Relaxed structures: I-42d CaGeN2(001) on P21/c La2Si2O7(011)

3 cells of CaGeN2(001) on 1 of La2Si2O7(011), with [100] along [100]; the film is strained by −0.2% and −3.2% in the plane and +3.4% along its normal. The learned potential PET-MAD placed the film on the substrate, for up to three pairs of terminations. DFT then relaxed up to 6 Å on each side of the interface, with the rest of the substrate held and the rest of the film rigid, and the same atoms of each slab alone.

The interface (33 Ca, 33 Ge, 24 La, 66 N, 84 O and 24 Si atoms), relaxed in r2SCAN+rVV10:
264
Lattice="5.4243 0 0 -0.0936 15.7818 0 0 0 56" pbc="T T F"
La 4.159 8.813 6.946
La 4.361 2.788 7.151
O 2.598 10.458 7.163
O 1.254 2.454 7.379
O -0.059 10.707 7.522
O 0.51 7.665 7.604
O 4.003 0.796 7.764
La 3.93 12.674 8.155
O 2.923 4.249 8.35
Si 1.398 10.665 8.256
O 0.158 4.462 8.421
O 3.037 7.548 8.47
Si 1.486 3.535 8.554
O 5.3 14.545 8.83
Si 1.482 7.847 8.895
O 1.75 12.05 8.987
Si 4.056 15.571 9.012
O 2.789 14.564 9.145
O 1.398 9.43 9.325
La 4.201 5.778 9.796
O 1.453 2.929 10.097
O 0.997 6.945 10.129
O 4.534 12.316 10.242
O 4.272 0.711 10.36
La 1.281 13.653 10.736
O 3.96 10.018 11.316
Si 1.524 3.777 11.484
O 2.748 4.847 11.482
O 3.736 7.356 11.569
Si 4.138 11.605 11.629
O 0.158 4.639 11.763
Si 4.211 0.273 11.91
Si 3.972 8.756 12.306
O 2.79 12.223 12.295
O -0.082 15.005 12.26
O 2.753 15.262 12.337
La 1.401 6.818 12.461
O -0.044 11.924 12.625
O 1.871 2.879 12.775
O 4.497 1.539 12.866
O 5.337 8.669 13.201
O 2.748 8.839 13.409
La 4.075 3.812 13.6
La 1.358 0.878 13.759
La 4.066 13.662 14.033
La 1.349 10.728 14.192
O 2.677 5.701 14.383
O 0.087 5.87 14.591
O 0.927 13.001 14.926
O 3.553 11.661 15.018
O 0.044 2.616 15.167
La 4.023 7.722 15.332
O 2.634 2.317 15.497
Si 1.452 5.784 15.486
O 2.578 15.059 15.455
O -0.011 15.317 15.532
Si 1.214 14.267 15.881
O 5.299 9.881 15.989
Si 1.278 2.92 16.179
O 1.738 7.153 16.286
Si 3.943 10.743 16.282
O 2.71 9.691 16.392
O 1.448 4.509 16.488
La 4.108 0.986 16.972
O 1.217 13.835 17.444
O 0.888 2.108 17.515
O 4.537 7.585 17.558
O 4.113 11.64 17.629
La 1.317 8.707 18.1
O 3.976 5.184 18.584
O 2.715 0.002 18.68
O 3.686 2.54 18.786
Si 1.388 14.732 18.79
Si 4.147 6.773 18.893
O 0.031 15.594 19.084
Si 4.117 11.208 19.192
O 5.342 10.158 19.54
Si 3.973 3.909 19.586
O 2.79 7.377 19.575
O 2.753 10.415 19.617
La 1.401 1.971 19.741
O 5.38 7.077 19.905
O 4.404 12.474 20.146
O 1.778 13.814 20.055
O 5.337 3.823 20.481
O 2.748 3.993 20.689
La 3.982 14.747 20.88
La 1.264 11.813 21.039
La 4.066 8.816 21.313
La 1.349 5.881 21.472
O 2.677 0.854 21.663
O 0.087 1.024 21.871
O 0.927 8.154 22.206
O 3.553 6.814 22.298
O -0.049 13.551 22.447
La 4.023 2.875 22.611
O 2.578 10.213 22.735
Si 1.448 0.954 22.759
O 0.008 10.444 22.839
O 2.517 13.263 22.792
Si 1.234 9.396 23.176
O 5.283 5.062 23.311
O 1.707 2.35 23.507
Si 1.169 13.87 23.477
O 2.726 4.84 23.63
Si 3.922 5.938 23.583
O 1.343 15.478 23.797
La 4.025 11.857 24.247
O 1.309 8.897 24.721
O 0.732 13.111 24.822
O 4.532 2.559 24.949
O 4.03 6.918 24.874
La 1.164 4.021 25.274
O 3.448 13.485 25.869
Si 1.302 9.786 26.085
O -0.007 10.774 26.064
O 2.652 10.7 26.181
O 4.021 0.36 26.357
Si 3.967 2.064 26.373
Si 3.854 6.352 26.411
O 2.415 5.639 26.499
O 5.084 5.323 26.638
O 2.434 2.442 26.66
La 1.338 12.62 27.004
Si 3.766 14.604 26.964
La 1.117 0.591 27.349
O 3.981 7.514 27.545
O 1.123 8.971 27.451
O 5.008 2.445 27.554
O 5.153 14.319 27.743
La 1.016 6.767 27.987
Ca 4.332 9.799 27.961
O 2.507 14.582 27.975
N 0.668 11.569 29.176
N 0.926 0.575 29.658
Ca 0.119 3.244 29.702
N 1.212 5.159 29.683
Ca 0.08 14.14 30.032
Ge 2.127 11.474 30.175
Ge 2.639 5.828 30.436
Ge 2.436 0.854 30.535
N 3.44 10.252 30.475
N 2.07 7.475 30.878
N 3.661 15.511 31.049
N 3.941 4.796 31.109
N 1.94 2.334 31.42
N 1.809 12.813 31.37
Ge 2.831 8.922 31.708
Ca 5.227 11.291 31.741
Ca 0.173 6.304 31.812
Ge 2.825 14.17 32.067
Ca 0.06 0.992 32.197
Ge 2.929 3.654 32.19
N 4.216 8.149 32.719
N 1.512 9.825 32.711
N 4.253 13.27 32.831
N 1.524 15.128 32.984
N 4.256 2.773 33.101
N 1.63 4.68 33.057
Ge 0.15 8.985 33.695
Ca 2.687 11.613 33.727
Ca 2.907 6.443 33.849
Ge 0.135 14.185 33.802
Ge 0.212 3.76 33.858
Ca 2.844 1.101 33.957
N 4.64 10.344 34.593
N 4.612 15.563 34.645
N 4.652 5.062 34.721
N 1.05 7.711 34.707
N 1.115 2.45 34.799
N 1.059 12.974 34.819
Ge 0.18 1.102 35.621
Ca 2.877 3.733 35.636
Ge 0.149 6.363 35.621
Ca 2.846 8.993 35.636
Ge 0.117 11.624 35.621
Ca 2.815 14.254 35.636
N 1.541 0.201 36.525
N 4.243 2.005 36.523
N 1.51 5.462 36.525
N 4.212 7.265 36.523
N 1.478 10.722 36.525
N 4.181 12.526 36.523
Ge 2.894 1.104 37.441
Ge 2.862 6.365 37.441
Ge 2.831 11.625 37.441
Ca 0.164 3.734 37.45
Ca 0.133 8.995 37.45
Ca 0.102 14.255 37.45
N 1.955 2.418 38.349
N 1.924 7.679 38.349
N 1.893 12.94 38.349
N 3.797 5.05 38.352
N 3.766 10.31 38.352
N 3.735 15.571 38.352
Ca 0.181 1.102 39.288
Ge 2.876 3.733 39.274
Ca 0.15 6.363 39.288
Ge 2.845 8.993 39.274
Ca 0.118 11.623 39.288
Ge 2.814 14.254 39.274
N 4.237 2.832 40.178
N 1.516 4.635 40.175
N 4.206 8.092 40.178
N 1.484 9.896 40.175
N 4.175 13.353 40.178
N 1.453 15.156 40.175
Ca 2.892 1.104 41.103
Ge 0.166 3.735 41.094
Ca 2.861 6.364 41.103
Ge 0.135 8.995 41.094
Ca 2.829 11.625 41.103
Ge 0.104 14.256 41.094
N 1.1 2.419 42.004
N 4.652 5.049 42.002
N 1.069 7.68 42.004
N 4.62 10.309 42.002
N 1.038 12.941 42.004
N 4.589 15.57 42.002
Ge 0.18 1.102 42.927
Ca 2.877 3.733 42.941
Ge 0.149 6.363 42.927
Ca 2.846 8.993 42.941
Ge 0.117 11.624 42.927
Ca 2.815 14.254 42.941
N 1.554 0.196 43.795
N 1.523 5.456 43.795
N 1.492 10.717 43.795
N 4.252 2 43.856
N 4.221 7.261 43.856
N 4.19 12.522 43.856
Ge 2.885 1.085 44.745
Ca 0.175 3.75 44.736
Ge 2.853 6.346 44.745
Ca 0.144 9.011 44.736
Ge 2.822 11.607 44.745
Ca 0.113 14.271 44.736
N 3.775 5.005 45.631
N 3.743 10.266 45.631
N 3.712 15.526 45.631
N 1.952 2.381 45.68
N 1.92 7.642 45.68
N 1.889 12.902 45.68
Ca 0.094 1.18 46.649
Ge 2.847 3.714 46.582
Ca 0.063 6.44 46.649
Ge 2.816 8.975 46.582
Ca 0.032 11.701 46.649
Ge 2.784 14.235 46.582
N 1.504 4.576 47.51
N 1.473 9.837 47.51
N 1.442 15.098 47.51
N 4.195 2.888 47.582
N 4.164 8.149 47.582
N 4.133 13.409 47.582
Ge 5.323 4.142 48.322
Ge 5.292 9.403 48.322
Ge 5.261 14.664 48.322
Ca 2.829 1.109 48.684
Ca 2.798 6.369 48.684
Ca 2.766 11.63 48.684
N 4.87 0.38 49.049
N 4.839 5.64 49.049
N 4.808 10.901 49.049

The strained slab of I-42d CaGeN2(001) alone (33 Ca, 33 Ge and 66 N atoms), relaxed in r2SCAN+rVV10:
132
Lattice="5.4243 0 0 -0.0936 15.7818 0 0 0 33.6" pbc="T T F"
N 0.906 0.339 7.066
N 0.874 5.6 7.066
N 0.843 10.86 7.066
Ca 0.115 3.577 7.416
Ca 0.084 8.838 7.416
Ca 0.052 14.098 7.416
Ge 2.414 0.83 7.779
Ge 2.382 6.091 7.779
Ge 2.351 11.351 7.779
N 3.71 5.023 8.472
N 3.679 10.283 8.472
N 3.648 15.544 8.472
N 1.947 2.393 8.63
N 1.916 7.654 8.63
N 1.885 12.914 8.63
Ca 0.096 0.967 9.461
Ge 2.881 3.708 9.502
Ca 0.065 6.228 9.461
Ge 2.85 8.969 9.502
Ca 0.034 11.489 9.461
Ge 2.819 14.229 9.502
N 4.29 2.823 10.335
N 4.259 8.084 10.335
N 4.228 13.344 10.335
N 1.58 4.621 10.481
N 1.548 9.882 10.481
N 1.517 15.143 10.481
Ca 2.871 1.127 11.332
Ge 0.181 3.715 11.312
Ca 2.84 6.388 11.332
Ge 0.15 8.976 11.312
Ca 2.809 11.649 11.332
Ge 0.119 14.237 11.312
N 4.64 5.045 12.189
N 4.608 10.306 12.189
N 4.577 15.566 12.189
N 1.089 2.425 12.27
N 1.057 7.685 12.27
N 1.026 12.946 12.27
Ge 0.158 1.094 13.14
Ge 0.127 6.354 13.14
Ge 0.096 11.615 13.14
Ca 2.856 3.724 13.155
Ca 2.825 8.985 13.155
Ca 2.794 14.245 13.155
N 1.52 0.193 14.044
N 4.222 1.996 14.042
N 1.488 5.453 14.044
N 4.191 7.257 14.042
N 1.457 10.714 14.044
N 4.16 12.518 14.042
Ge 2.872 1.096 14.96
Ca 0.143 3.725 14.969
Ge 2.841 6.356 14.96
Ca 0.111 8.986 14.969
Ge 2.81 11.617 14.96
Ca 0.08 14.247 14.969
N 1.934 2.41 15.868
N 3.776 5.041 15.871
N 1.903 7.67 15.868
N 3.744 10.302 15.871
N 1.871 12.931 15.868
N 3.713 15.562 15.871
Ca 0.159 1.094 16.807
Ge 2.855 3.724 16.793
Ca 0.128 6.354 16.807
Ge 2.824 8.985 16.793
Ca 0.097 11.615 16.807
Ge 2.792 14.245 16.793
N 4.216 2.823 17.697
N 1.494 4.627 17.694
N 4.185 8.084 17.697
N 1.463 9.887 17.694
N 4.154 13.344 17.697
N 1.432 15.148 17.694
Ca 2.87 1.095 18.622
Ge 0.144 3.726 18.613
Ca 2.839 6.356 18.622
Ge 0.113 8.987 18.613
Ca 2.808 11.616 18.622
Ge 0.082 14.247 18.613
N 1.079 2.411 19.523
N 4.63 5.04 19.521
N 1.048 7.671 19.523
N 4.599 10.301 19.521
N 1.016 12.932 19.523
N 4.568 15.561 19.521
Ge 0.158 1.094 20.446
Ge 0.127 6.354 20.446
Ge 0.096 11.615 20.446
Ca 2.856 3.724 20.46
Ca 2.825 8.985 20.46
Ca 2.794 14.245 20.46
N 1.533 0.187 21.314
N 1.502 5.448 21.314
N 1.47 10.709 21.314
N 4.231 1.992 21.375
N 4.2 7.253 21.375
N 4.168 12.513 21.375
Ge 2.863 1.077 22.264
Ca 0.154 3.741 22.256
Ge 2.832 6.337 22.264
Ca 0.123 9.002 22.256
Ge 2.801 11.598 22.264
Ca 0.092 14.263 22.256
N 3.753 4.997 23.15
N 3.722 10.257 23.15
N 3.691 15.518 23.15
N 1.93 2.373 23.199
N 1.899 7.633 23.199
N 1.868 12.894 23.199
Ge 2.826 3.706 24.102
Ge 2.794 8.966 24.102
Ge 2.763 14.227 24.102
Ca 0.073 1.171 24.168
Ca 0.042 6.432 24.168
Ca 0.01 11.692 24.168
N 1.483 4.568 25.029
N 1.451 9.828 25.029
N 1.42 15.089 25.029
N 4.174 2.88 25.101
N 4.143 8.14 25.101
N 4.111 13.401 25.101
Ge 5.302 4.134 25.841
Ge 5.27 9.395 25.841
Ge 5.239 14.655 25.841
Ca 2.807 1.1 26.203
Ca 2.776 6.361 26.203
Ca 2.745 11.621 26.203
N 4.849 0.371 26.568
N 4.818 5.632 26.568
N 4.787 10.892 26.568
